Relaxed surfaces of In5Hf4Co2 (Pbam)

Miller indices refer to the conventional cell with roughly a = 17.3 Å, b = 7.6 Å, c = 3.3 Å. A slab's termination, or an adsorbate's site, needn't be the most stable one. Unless it was free, the lattice is the bulk crystal's, which may come from another functional.

A (100) slab with O added as an adsorbate (Co16Hf32In40O, net moment 0.7 μB), relaxed in r2SCAN with the first 70 atoms held:
89
Lattice="6.6258 0 0 0 14.9544 0 0 0 32.4726" pbc="T T F"
In 0 14.928 6.235
In 3.313 14.928 6.235
In 1.656 2.482 7.15
In 4.969 2.482 7.15
In 1.656 9.899 7.372
In 4.969 9.899 7.372
Hf 0 12.296 7.878
Hf 3.313 12.296 7.878
Hf 0 4.848 7.973
Hf 3.313 4.848 7.973
In 1.656 7.29 8.79
In 4.969 7.29 8.79
In 1.656 14.741 8.95
In 4.969 14.741 8.95
Co 1.656 4.348 9.699
Co 4.969 4.348 9.699
Co 1.656 11.876 9.697
Co 4.969 11.876 9.697
Hf 0 2.222 10.105
Hf 3.313 2.222 10.105
Hf 0 9.674 10.123
Hf 3.313 9.674 10.123
Hf 0 5.991 11.079
Hf 3.313 5.991 11.079
Hf 0 13.464 11.154
Hf 3.313 13.464 11.154
Co 1.656 0.635 11.595
Co 4.969 0.635 11.595
Co 1.656 8.1 11.561
Co 4.969 8.1 11.561
In 1.656 3.534 12.281
In 4.969 3.534 12.281
In 1.656 11.018 12.268
In 4.969 11.018 12.268
Hf 0 8.674 13.439
Hf 3.313 8.674 13.439
Hf 0 1.196 13.473
Hf 3.313 1.196 13.473
In 1.656 6.169 13.789
In 4.969 6.169 13.789
In 1.656 13.649 13.83
In 4.969 13.649 13.83
In 0 3.738 14.987
In 3.313 3.738 14.987
In 0 11.216 14.987
In 3.313 11.216 14.987
In 1.656 8.783 16.143
In 4.969 8.783 16.143
In 1.656 1.308 16.184
In 4.969 1.308 16.184
Hf 0 6.281 16.5
Hf 3.313 6.281 16.5
Hf 0 13.757 16.534
Hf 3.313 13.757 16.534
In 1.656 3.943 17.692
In 4.969 3.943 17.692
In 1.656 11.413 17.705
In 4.969 11.413 17.705
Co 1.656 6.842 18.378
Co 4.969 6.842 18.378
Co 1.656 14.332 18.412
Co 4.969 14.332 18.412
Hf 0 8.967 18.819
Hf 3.313 8.967 18.819
Hf 0 1.487 18.894
Hf 3.313 1.487 18.894
Hf 0 5.255 19.868
Hf 3.313 5.255 19.868
Hf 0 12.757 19.85
Hf 3.313 12.757 19.85
Co 1.656 3.102 20.339
Co 4.969 3.124 20.311
Co 1.656 10.556 20.291
Co 4.969 10.574 20.283
In 1.656 0.11 21.021
In 1.656 7.704 21.005
In 4.969 7.675 21.021
In 4.969 0.222 21.207
Hf 3.333 10.113 22.089
Hf 6.606 10.113 22.089
Hf 0.11 2.491 22.282
Hf 3.203 2.491 22.281
In 1.657 5.138 22.555
In 1.656 12.501 22.575
In 4.969 12.539 22.63
In 4.97 4.937 22.688
O 1.657 2.01 23.397
In 3.343 7.452 23.749
In 6.598 7.452 23.749
